Relaxed structures: P63/mmc Ta3AlC2(0001) on I4/mmm Rb2HgO2(001)

12 cells of Ta3AlC2(0001) on 6 of Rb2HgO2(001), with [11-20] along [2-10]; the film is strained by +4.3% and −2.6% in the plane and −0.5% along its normal. The learned potential PET-MAD placed the film on the substrate, for up to three pairs of terminations. DFT then relaxed up to 6 Å on each side of the interface, with the rest of the substrate held and the rest of the film rigid, and the same atoms of each slab alone.

The interface (24 Al, 48 C, 18 Hg, 36 O, 36 Rb and 72 Ta atoms), relaxed in r2SCAN+rVV10:
234
Lattice="4.0872 8.1744 0 -8.1744 8.1744 0 0 0 53.76" pbc="T T F"
Rb -2.037 2.052 6.869
Rb -6.124 6.139 6.869
Rb -2.037 6.139 6.869
Rb 2.05 6.139 6.869
Rb -6.124 10.226 6.869
Rb -2.037 10.226 6.869
O -4.079 4.098 7.37
O 0.009 4.098 7.37
O -8.166 8.185 7.37
O -4.079 8.185 7.37
O 0.009 8.185 7.37
O -4.079 12.273 7.37
Hg 0.004 0.006 9.339
Hg -4.083 4.093 9.339
Hg 0.004 4.093 9.339
Hg -4.083 8.18 9.339
Hg 0.004 8.18 9.339
Hg -4.083 12.268 9.339
O 0 0 11.308
O -4.087 4.087 11.308
O 0 4.087 11.308
O -4.087 8.174 11.308
O 0 8.174 11.308
O -4.087 12.261 11.308
Rb -2.044 2.044 11.71
Rb -6.131 6.131 11.71
Rb -2.044 6.131 11.71
Rb 2.044 6.131 11.71
Rb -6.131 10.218 11.71
Rb -2.044 10.218 11.71
Rb 0 0 14.069
Rb -4.087 4.087 14.069
Rb 0 4.087 14.069
Rb -4.087 8.174 14.069
Rb 0 8.174 14.069
Rb -4.087 12.261 14.069
O -2.044 2.044 14.471
O -6.131 6.131 14.471
O -2.044 6.131 14.471
O 2.044 6.131 14.471
O -6.131 10.218 14.471
O -2.044 10.218 14.471
Hg -2.044 2.044 16.455
Hg -6.131 6.131 16.455
Hg -2.044 6.131 16.455
Hg 2.044 6.131 16.455
Hg -6.131 10.218 16.455
Hg -2.044 10.218 16.455
O -2.044 2.044 18.439
O -6.131 6.131 18.439
O -2.044 6.131 18.439
O 2.044 6.131 18.439
O -6.131 10.218 18.439
O -2.044 10.218 18.439
Rb 0 0 18.842
Rb -4.087 4.087 18.842
Rb 0 4.087 18.842
Rb -4.087 8.174 18.842
Rb 0 8.174 18.842
Rb -4.087 12.261 18.842
Rb -2.044 2.044 21.2
Rb -6.131 6.131 21.2
Rb -2.044 6.131 21.2
Rb 2.044 6.131 21.2
Rb -6.131 10.218 21.2
Rb -2.044 10.218 21.2
O 0.001 0 21.598
O -4.087 4.087 21.598
O 0 4.088 21.598
O -4.087 8.175 21.598
O 0 8.175 21.598
O -4.087 12.262 21.603
Hg 0 4.084 23.568
Hg -4.089 8.171 23.568
Hg -0.002 8.172 23.568
Hg 4.085 8.172 23.568
Hg -4.089 12.259 23.573
Hg -0.004 12.26 23.569
O -0.001 4.08 25.519
O -4.09 8.168 25.518
O -0.005 8.168 25.518
O 4.082 8.168 25.518
O -4.091 12.256 25.524
O -0.007 12.258 25.52
Rb -2.049 6.125 26.15
Rb 2.041 10.212 26.148
Rb 2.037 6.122 26.156
Rb -6.135 10.214 26.154
Rb -2.045 10.216 26.155
Rb -2.046 14.298 26.156
Ta -0.36 1.37 30.129
Ta -2.062 4.096 30.128
Ta 1.003 4.096 30.123
Ta -3.766 6.822 30.129
Ta -0.7 6.821 30.13
Ta 2.366 6.821 30.137
Ta -5.468 9.543 30.136
Ta -2.403 9.543 30.136
Ta 0.662 9.544 30.13
Ta -4.106 12.271 30.117
Ta -1.04 12.27 30.123
Ta -2.745 14.995 30.135
C -1.908 2.28 31.304
C -3.611 5.006 31.301
C -0.545 5.006 31.302
C -5.313 7.73 31.307
C -2.248 7.729 31.306
C 0.817 7.731 31.306
C -7.017 10.457 31.304
C -3.951 10.459 31.303
C -0.886 10.457 31.305
C -5.654 13.177 31.301
C -2.588 13.178 31.301
C -4.292 15.907 31.306
Ta -0.412 3.202 32.621
Ta -5.18 5.925 32.622
Ta -2.115 5.926 32.622
Ta 0.95 5.926 32.623
Ta -6.884 8.651 32.625
Ta -3.817 8.652 32.625
Ta -0.752 8.651 32.625
Ta 2.313 8.651 32.625
Ta -5.52 11.377 32.621
Ta -2.457 11.377 32.621
Ta 0.61 11.377 32.621
Ta -4.158 14.1 32.622
C -0.274 1.394 33.948
C -1.976 4.118 33.948
C 1.089 4.118 33.947
C -6.745 6.842 33.948
C -3.68 6.842 33.947
C -0.614 6.842 33.948
C 2.451 6.842 33.948
C -5.382 9.569 33.949
C -2.317 9.568 33.949
C 0.748 9.568 33.948
C -4.02 12.293 33.947
C -0.954 12.292 33.947
Ta -1.818 2.305 35.186
Ta -3.521 5.03 35.186
Ta -0.456 5.03 35.186
Ta -5.224 7.754 35.186
Ta -2.159 7.754 35.186
Ta 0.906 7.754 35.186
Ta -6.927 10.479 35.186
Ta -3.862 10.479 35.186
Ta -0.797 10.479 35.186
Ta -5.565 13.204 35.186
Ta -2.5 13.204 35.186
Ta -4.203 15.929 35.186
Al -0.315 3.223 37.395
Al -5.084 5.948 37.395
Al -2.018 5.948 37.395
Al 1.047 5.948 37.395
Al -6.787 8.673 37.395
Al -3.721 8.673 37.395
Al -0.656 8.673 37.395
Al 2.409 8.673 37.395
Al -5.424 11.398 37.395
Al -2.359 11.398 37.395
Al 0.706 11.398 37.395
Al -4.062 14.122 37.395
Ta -1.817 2.303 39.606
Ta -3.52 5.028 39.606
Ta -0.455 5.028 39.606
Ta -5.223 7.753 39.606
Ta -2.158 7.753 39.606
Ta 0.908 7.753 39.606
Ta -6.926 10.478 39.606
Ta -3.86 10.478 39.606
Ta -0.795 10.478 39.606
Ta -5.563 13.203 39.606
Ta -2.498 13.203 39.606
Ta -4.201 15.927 39.606
C -0.256 1.381 40.856
C -1.959 4.105 40.856
C 1.107 4.105 40.856
C -6.727 6.83 40.856
C -3.662 6.83 40.856
C -0.596 6.83 40.856
C 2.469 6.83 40.856
C -5.365 9.555 40.856
C -2.299 9.555 40.856
C 0.766 9.555 40.856
C -4.002 12.28 40.856
C -0.937 12.28 40.856
Ta -0.387 3.189 42.16
Ta -5.156 5.913 42.16
Ta -2.09 5.913 42.16
Ta 0.975 5.913 42.16
Ta -6.859 8.638 42.16
Ta -3.793 8.638 42.16
Ta -0.728 8.638 42.16
Ta 2.337 8.638 42.16
Ta -5.496 11.363 42.16
Ta -2.431 11.363 42.16
Ta 0.634 11.363 42.16
Ta -4.134 14.088 42.16
C -1.881 2.271 43.461
C -3.584 4.995 43.461
C -0.519 4.995 43.461
C -5.287 7.72 43.461
C -2.222 7.72 43.461
C 0.843 7.72 43.461
C -6.99 10.445 43.461
C -3.925 10.445 43.461
C -0.86 10.445 43.461
C -5.628 13.17 43.461
C -2.563 13.17 43.461
C -4.266 15.895 43.461
Ta -0.316 1.351 44.691
Ta -2.019 4.076 44.691
Ta 1.046 4.076 44.691
Ta -6.787 6.801 44.691
Ta -3.722 6.801 44.691
Ta -0.657 6.801 44.691
Ta 2.409 6.801 44.691
Ta -5.425 9.526 44.691
Ta -2.36 9.526 44.691
Ta 0.706 9.526 44.691
Ta -4.062 12.25 44.691
Ta -0.997 12.25 44.691
Al -0.45 3.159 46.873
Al -5.219 5.883 46.873
Al -2.153 5.883 46.873
Al 0.912 5.883 46.873
Al -6.922 8.608 46.873
Al -3.856 8.608 46.873
Al -0.791 8.608 46.873
Al 2.274 8.608 46.873
Al -5.559 11.333 46.873
Al -2.494 11.333 46.873
Al 0.571 11.333 46.873
Al -4.197 14.058 46.873

The strained slab of P63/mmc Ta3AlC2(0001) alone (24 Al, 48 C and 72 Ta atoms), relaxed in r2SCAN+rVV10:
144
Lattice="4.0872 8.1744 0 -8.1744 8.1744 0 0 0 30.24" pbc="T T F"
Ta -0.375 1.384 6.757
Ta -2.078 4.108 6.757
Ta 0.988 4.108 6.757
Ta -3.781 6.833 6.757
Ta -0.715 6.833 6.757
Ta 2.35 6.833 6.757
Ta -5.484 9.558 6.757
Ta -2.418 9.558 6.757
Ta 0.647 9.558 6.757
Ta -4.121 12.283 6.757
Ta -1.056 12.283 6.757
Ta -2.759 15.007 6.757
C -1.924 2.295 7.933
C 1.141 2.295 7.933
C -3.627 5.02 7.933
C -0.562 5.02 7.933
C 2.504 5.02 7.933
C -5.33 7.744 7.933
C -2.265 7.745 7.933
C 0.801 7.744 7.933
C 3.866 7.744 7.933
C -3.968 10.469 7.933
C -0.902 10.469 7.933
C -2.605 13.194 7.933
Ta -0.428 3.215 9.249
Ta -5.197 5.94 9.249
Ta -2.131 5.94 9.249
Ta 0.934 5.94 9.249
Ta -6.899 8.664 9.249
Ta -3.834 8.664 9.249
Ta -0.769 8.664 9.249
Ta 2.297 8.664 9.249
Ta -5.537 11.389 9.249
Ta -2.472 11.389 9.249
Ta 0.594 11.389 9.249
Ta -4.175 14.114 9.249
C -0.29 1.407 10.576
C -1.994 4.132 10.576
C 1.072 4.132 10.576
C -6.762 6.857 10.576
C -3.697 6.857 10.576
C -0.631 6.857 10.576
C 2.434 6.857 10.576
C -5.399 9.582 10.576
C -2.334 9.582 10.576
C 0.731 9.582 10.576
C -4.037 12.306 10.576
C -0.972 12.306 10.576
Ta -1.837 2.319 11.817
Ta -3.54 5.044 11.817
Ta -0.474 5.044 11.817
Ta -5.243 7.769 11.817
Ta -2.177 7.769 11.817
Ta 0.888 7.769 11.817
Ta -6.946 10.494 11.817
Ta -3.88 10.494 11.817
Ta -0.815 10.494 11.817
Ta -5.583 13.219 11.817
Ta -2.518 13.219 11.817
Ta -4.221 15.943 11.817
Al -0.334 3.238 14.025
Al -5.102 5.963 14.025
Al -2.037 5.963 14.025
Al 1.029 5.963 14.025
Al -6.805 8.687 14.025
Al -3.74 8.687 14.025
Al -0.674 8.687 14.025
Al 2.391 8.687 14.025
Al -5.443 11.412 14.025
Al -2.377 11.412 14.025
Al 0.688 11.412 14.025
Al -4.08 14.137 14.025
Ta -1.835 2.318 16.237
Ta -3.538 5.043 16.237
Ta -0.473 5.043 16.237
Ta -5.241 7.768 16.237
Ta -2.176 7.768 16.237
Ta 0.89 7.768 16.237
Ta -6.944 10.492 16.237
Ta -3.879 10.492 16.237
Ta -0.814 10.492 16.237
Ta -5.582 13.217 16.237
Ta -2.517 13.217 16.237
Ta -4.219 15.942 16.237
C -0.274 1.395 17.487
C -1.977 4.12 17.487
C 1.088 4.12 17.487
C -6.745 6.845 17.487
C -3.68 6.845 17.487
C -0.615 6.845 17.487
C 2.451 6.845 17.487
C -5.383 9.569 17.487
C -2.318 9.569 17.487
C 0.748 9.569 17.487
C -4.021 12.294 17.487
C -0.955 12.294 17.487
Ta -0.406 3.203 18.791
Ta -5.174 5.928 18.791
Ta -2.109 5.928 18.791
Ta 0.957 5.928 18.791
Ta -6.877 8.653 18.791
Ta -3.812 8.653 18.791
Ta -0.746 8.653 18.791
Ta 2.319 8.653 18.791
Ta -5.515 11.378 18.791
Ta -2.449 11.378 18.791
Ta 0.616 11.378 18.791
Ta -4.152 14.102 18.791
C -1.9 2.285 20.092
C -3.603 5.01 20.092
C -0.537 5.01 20.092
C -5.306 7.735 20.092
C -2.24 7.735 20.092
C 0.825 7.735 20.092
C -7.009 10.46 20.092
C -3.943 10.46 20.092
C -0.878 10.46 20.092
C -5.646 13.184 20.092
C -2.581 13.184 20.092
C -4.284 15.909 20.092
Ta -0.334 1.366 21.322
Ta -2.037 4.091 21.322
Ta 1.028 4.091 21.322
Ta -6.806 6.815 21.322
Ta -3.74 6.815 21.322
Ta -0.675 6.815 21.322
Ta 2.39 6.815 21.322
Ta -5.443 9.54 21.322
Ta -2.378 9.54 21.322
Ta 0.687 9.54 21.322
Ta -4.081 12.265 21.322
Ta -1.016 12.265 21.322
Al -0.469 3.173 23.504
Al -5.237 5.898 23.504
Al -2.172 5.898 23.504
Al 0.894 5.898 23.504
Al -6.94 8.623 23.504
Al -3.875 8.623 23.504
Al -0.809 8.623 23.504
Al 2.256 8.623 23.504
Al -5.578 11.348 23.504
Al -2.512 11.348 23.504
Al 0.553 11.348 23.504
Al -4.215 14.072 23.504

The interface (24 Al, 48 C, 18 Hg, 36 O, 36 Rb and 72 Ta atoms), relaxed in r2SCAN+rVV10:
234
Lattice="4.0872 8.1744 0 -8.1744 8.1744 0 0 0 53.76" pbc="T T F"
Rb -2.037 2.052 7.056
Rb -6.124 6.139 7.056
Rb -2.037 6.139 7.056
Rb 2.05 6.139 7.056
Rb -6.124 10.226 7.056
Rb -2.037 10.226 7.056
O -4.079 4.098 7.556
O 0.009 4.098 7.556
O -8.166 8.185 7.556
O -4.079 8.185 7.556
O 0.009 8.185 7.556
O -4.079 12.273 7.556
Hg 0.004 0.006 9.526
Hg -4.083 4.093 9.526
Hg 0.004 4.093 9.526
Hg -4.083 8.18 9.526
Hg 0.004 8.18 9.526
Hg -4.083 12.268 9.526
O 0 0 11.495
O -4.087 4.087 11.495
O 0 4.087 11.495
O -4.087 8.174 11.495
O 0 8.174 11.495
O -4.087 12.261 11.495
Rb -2.044 2.044 11.897
Rb -6.131 6.131 11.897
Rb -2.044 6.131 11.897
Rb 2.044 6.131 11.897
Rb -6.131 10.218 11.897
Rb -2.044 10.218 11.897
Rb 0 0 14.256
Rb -4.087 4.087 14.256
Rb 0 4.087 14.256
Rb -4.087 8.174 14.256
Rb 0 8.174 14.256
Rb -4.087 12.261 14.256
O -2.044 2.044 14.658
O -6.131 6.131 14.658
O -2.044 6.131 14.658
O 2.044 6.131 14.658
O -6.131 10.218 14.658
O -2.044 10.218 14.658
Hg -2.044 2.044 16.642
Hg -6.131 6.131 16.642
Hg -2.044 6.131 16.642
Hg 2.044 6.131 16.642
Hg -6.131 10.218 16.642
Hg -2.044 10.218 16.642
O -2.044 2.044 18.626
O -6.131 6.131 18.626
O -2.044 6.131 18.626
O 2.044 6.131 18.626
O -6.131 10.218 18.626
O -2.044 10.218 18.626
Rb 0 0 19.029
Rb -4.087 4.087 19.029
Rb 0 4.087 19.029
Rb -4.087 8.174 19.029
Rb 0 8.174 19.029
Rb -4.087 12.261 19.029
Rb -2.044 2.044 21.387
Rb -6.131 6.131 21.387
Rb -2.044 6.131 21.387
Rb 2.044 6.131 21.387
Rb -6.131 10.218 21.387
Rb -2.044 10.218 21.387
O 0.001 0.001 21.78
O -4.086 4.087 21.778
O 0.001 4.088 21.779
O -4.087 8.175 21.783
O 0 8.175 21.778
O -4.087 12.262 21.776
Hg -0.005 4.084 23.746
Hg -0.007 8.173 23.746
Hg 4.082 8.171 23.748
Hg -4.096 12.256 23.744
Hg -0.006 12.255 23.745
Hg -4.095 8.171 23.751
O -0.012 4.079 25.704
O -4.099 8.163 25.71
O -0.014 8.166 25.704
O 4.07 8.164 25.706
O -4.103 12.252 25.701
O -0.016 12.254 25.703
Rb -2.05 6.124 26.188
Rb 2.03 6.126 26.197
Rb -6.142 10.204 26.185
Rb -2.057 10.211 26.195
Rb 2.027 10.208 26.182
Rb -2.061 14.296 26.182
Al -1.198 2.857 29.938
Al -2.924 5.559 29.941
Al 0.148 5.58 29.933
Al -7.694 8.319 29.906
Al -4.611 8.303 29.916
Al -1.529 8.277 29.923
Al 1.521 8.292 29.915
Al -6.313 11.045 29.936
Al -3.266 11.076 29.926
Al -0.195 11.058 29.928
Al -4.923 13.718 29.943
Al -1.868 13.684 29.947
Ta 0.354 1.921 32.144
Ta -1.351 4.647 32.148
Ta 1.712 4.649 32.148
Ta -6.121 7.369 32.129
Ta -3.056 7.372 32.14
Ta 0.012 7.372 32.145
Ta 3.078 7.371 32.137
Ta -4.755 10.097 32.141
Ta -1.693 10.096 32.135
Ta 1.372 10.096 32.139
Ta -4.414 4.644 32.16
Ta -3.395 12.821 32.162
C -2.839 3.726 33.4
C 0.223 3.729 33.397
C -4.548 6.458 33.396
C -1.481 6.456 33.397
C 1.587 6.456 33.397
C -6.247 9.177 33.392
C -3.182 9.179 33.392
C -0.119 9.181 33.393
C 2.947 9.179 33.393
C -4.889 11.902 33.4
C -1.82 11.899 33.402
C -3.523 14.633 33.397
Ta -1.271 2.811 34.708
Ta -2.974 5.538 34.711
Ta 0.091 5.537 34.709
Ta -7.742 8.262 34.705
Ta -4.678 8.261 34.704
Ta -1.613 8.261 34.706
Ta 1.454 8.262 34.707
Ta -6.381 10.986 34.709
Ta -3.315 10.985 34.71
Ta -0.25 10.985 34.709
Ta -5.019 13.712 34.71
Ta -1.952 13.713 34.712
C 0.296 1.893 36.006
C -4.473 4.618 36.006
C -1.407 4.618 36.006
C 1.658 4.618 36.006
C -6.176 7.343 36.006
C -3.11 7.343 36.006
C -0.045 7.343 36.006
C 3.02 7.343 36.006
C -4.813 10.068 36.006
C -1.748 10.068 36.006
C 1.317 10.068 36.006
C -3.451 12.792 36.006
Ta -2.91 3.695 37.257
Ta 0.155 3.695 37.257
Ta -4.613 6.42 37.257
Ta -1.548 6.42 37.257
Ta 1.517 6.42 37.257
Ta -6.316 9.145 37.257
Ta -3.251 9.145 37.257
Ta -0.186 9.145 37.257
Ta 2.88 9.145 37.257
Ta -4.954 11.87 37.257
Ta -1.889 11.87 37.257
Ta -3.592 14.595 37.257
Al -1.347 2.776 39.462
Al -3.049 5.501 39.462
Al 0.016 5.501 39.462
Al -7.818 8.226 39.462
Al -4.752 8.226 39.462
Al -1.687 8.226 39.462
Al 1.378 8.226 39.462
Al -6.455 10.951 39.462
Al -3.39 10.951 39.462
Al -0.325 10.951 39.462
Al -5.093 13.676 39.462
Al -2.028 13.676 39.462
Ta -2.91 3.697 41.671
Ta 0.155 3.697 41.671
Ta -4.613 6.421 41.671
Ta -1.547 6.421 41.671
Ta 1.518 6.421 41.671
Ta -6.316 9.146 41.671
Ta -3.251 9.146 41.671
Ta -0.185 9.146 41.671
Ta 2.88 9.146 41.671
Ta -4.954 11.871 41.671
Ta -1.888 11.871 41.671
Ta -3.591 14.596 41.671
C 0.303 1.896 42.909
C -4.465 4.621 42.909
C -1.4 4.621 42.909
C 1.666 4.621 42.909
C -6.168 7.346 42.909
C -3.103 7.346 42.909
C -0.037 7.346 42.909
C 3.028 7.346 42.909
C -4.806 10.07 42.909
C -1.74 10.07 42.909
C 1.325 10.07 42.909
C -3.443 12.795 42.909
Ta -1.259 2.819 44.223
Ta -2.962 5.544 44.223
Ta 0.103 5.544 44.223
Ta -7.73 8.268 44.223
Ta -4.665 8.268 44.223
Ta -1.6 8.268 44.223
Ta 1.466 8.268 44.223
Ta -6.368 10.993 44.223
Ta -3.303 10.993 44.223
Ta -0.237 10.993 44.223
Ta -5.006 13.718 44.223
Ta -1.94 13.718 44.223
C -2.841 3.732 45.524
C 0.225 3.732 45.524
C -4.544 6.456 45.524
C -1.478 6.456 45.524
C 1.587 6.456 45.524
C -6.247 9.181 45.524
C -3.181 9.181 45.524
C -0.116 9.181 45.524
C 2.949 9.181 45.524
C -4.884 11.906 45.524
C -1.819 11.906 45.524
C -3.522 14.631 45.524
Ta 0.346 1.923 46.752
Ta -4.422 4.647 46.752
Ta -1.357 4.647 46.752
Ta 1.709 4.647 46.752
Ta -6.125 7.372 46.752
Ta -3.06 7.372 46.752
Ta 0.006 7.372 46.752
Ta 3.071 7.372 46.752
Ta -4.763 10.097 46.752
Ta -1.697 10.097 46.752
Ta 1.368 10.097 46.752
Ta -3.4 12.822 46.752

The strained slab of P63/mmc Ta3AlC2(0001) alone (24 Al, 48 C and 72 Ta atoms), relaxed in r2SCAN+rVV10:
144
Lattice="4.0872 8.1744 0 -8.1744 8.1744 0 0 0 30.24" pbc="T T F"
Al -1.211 2.846 6.678
Al -2.914 5.572 6.678
Al 0.15 5.573 6.678
Al -7.683 8.295 6.678
Al -4.617 8.296 6.679
Al -1.552 8.295 6.678
Al 1.513 8.297 6.678
Al -6.32 11.02 6.678
Al -3.256 11.022 6.678
Al -0.188 11.02 6.678
Al -4.957 13.745 6.678
Al -1.893 13.747 6.678
Ta 0.348 1.919 8.887
Ta -4.42 4.644 8.887
Ta -1.355 4.644 8.887
Ta 1.711 4.644 8.887
Ta -6.123 7.369 8.887
Ta -3.058 7.369 8.887
Ta 0.008 7.369 8.887
Ta 3.073 7.369 8.887
Ta -4.761 10.094 8.887
Ta -1.695 10.094 8.887
Ta 1.37 10.094 8.887
Ta -3.398 12.819 8.888
C -2.846 3.727 10.142
C 0.219 3.727 10.141
C -4.549 6.452 10.142
C -1.484 6.452 10.142
C 1.582 6.452 10.142
C -6.252 9.176 10.142
C -3.187 9.177 10.141
C -0.121 9.177 10.142
C 2.944 9.176 10.141
C -4.89 11.901 10.142
C -1.824 11.901 10.141
C -3.527 14.626 10.142
Ta -1.275 2.809 11.454
Ta -2.979 5.534 11.454
Ta 0.087 5.534 11.454
Ta -7.747 8.259 11.454
Ta -4.681 8.259 11.454
Ta -1.616 8.259 11.454
Ta 1.45 8.259 11.454
Ta -6.385 10.984 11.454
Ta -3.319 10.984 11.454
Ta -0.254 10.984 11.454
Ta -5.022 13.709 11.454
Ta -1.957 13.709 11.454
C 0.292 1.891 12.752
C -4.476 4.616 12.752
C -1.411 4.616 12.752
C 1.654 4.616 12.752
C -6.179 7.341 12.752
C -3.114 7.341 12.752
C -0.049 7.341 12.752
C 3.017 7.341 12.752
C -4.817 10.066 12.752
C -1.752 10.066 12.752
C 1.314 10.066 12.752
C -3.455 12.79 12.752
Ta -2.914 3.693 14.003
Ta 0.151 3.693 14.003
Ta -4.617 6.418 14.003
Ta -1.552 6.418 14.003
Ta 1.513 6.418 14.003
Ta -6.32 9.143 14.003
Ta -3.255 9.143 14.003
Ta -0.189 9.143 14.003
Ta 2.876 9.143 14.003
Ta -4.958 11.868 14.003
Ta -1.893 11.868 14.003
Ta -3.595 14.592 14.003
Al -1.35 2.775 16.207
Al -3.053 5.499 16.207
Al 0.012 5.499 16.207
Al -7.822 8.224 16.207
Al -4.756 8.224 16.207
Al -1.691 8.224 16.207
Al 1.375 8.224 16.207
Al -6.459 10.949 16.207
Al -3.394 10.949 16.207
Al -0.329 10.949 16.207
Al -5.097 13.674 16.207
Al -2.031 13.674 16.207
Ta -2.914 3.695 18.417
Ta 0.152 3.695 18.417
Ta -4.617 6.42 18.417
Ta -1.551 6.42 18.417
Ta 1.514 6.42 18.417
Ta -6.32 9.144 18.417
Ta -3.254 9.144 18.417
Ta -0.189 9.144 18.417
Ta 2.876 9.144 18.417
Ta -4.957 11.869 18.417
Ta -1.892 11.869 18.417
Ta -3.595 14.594 18.417
C 0.299 1.894 19.655
C -4.469 4.619 19.655
C -1.404 4.619 19.655
C 1.662 4.619 19.655
C -6.172 7.344 19.655
C -3.107 7.344 19.655
C -0.041 7.344 19.655
C 3.024 7.344 19.655
C -4.809 10.068 19.655
C -1.744 10.068 19.655
C 1.321 10.068 19.655
C -3.447 12.793 19.655
Ta -1.263 2.817 20.969
Ta -2.966 5.542 20.969
Ta 0.1 5.542 20.969
Ta -7.734 8.266 20.969
Ta -4.669 8.266 20.969
Ta -1.603 8.266 20.969
Ta 1.462 8.266 20.969
Ta -6.372 10.991 20.969
Ta -3.306 10.991 20.969
Ta -0.241 10.991 20.969
Ta -5.009 13.716 20.969
Ta -1.944 13.716 20.969
C -2.845 3.73 22.27
C 0.221 3.73 22.27
C -4.548 6.454 22.27
C -1.482 6.454 22.27
C 1.583 6.454 22.27
C -6.251 9.179 22.27
C -3.185 9.179 22.27
C -0.12 9.179 22.27
C 2.946 9.179 22.27
C -4.888 11.904 22.27
C -1.823 11.904 22.27
C -3.526 14.629 22.27
Ta 0.342 1.921 23.498
Ta -4.426 4.645 23.498
Ta -1.361 4.645 23.498
Ta 1.705 4.645 23.498
Ta -6.129 7.37 23.498
Ta -3.064 7.37 23.498
Ta 0.002 7.37 23.498
Ta 3.067 7.37 23.498
Ta -4.767 10.095 23.498
Ta -1.701 10.095 23.498
Ta 1.364 10.095 23.498
Ta -3.404 12.82 23.498
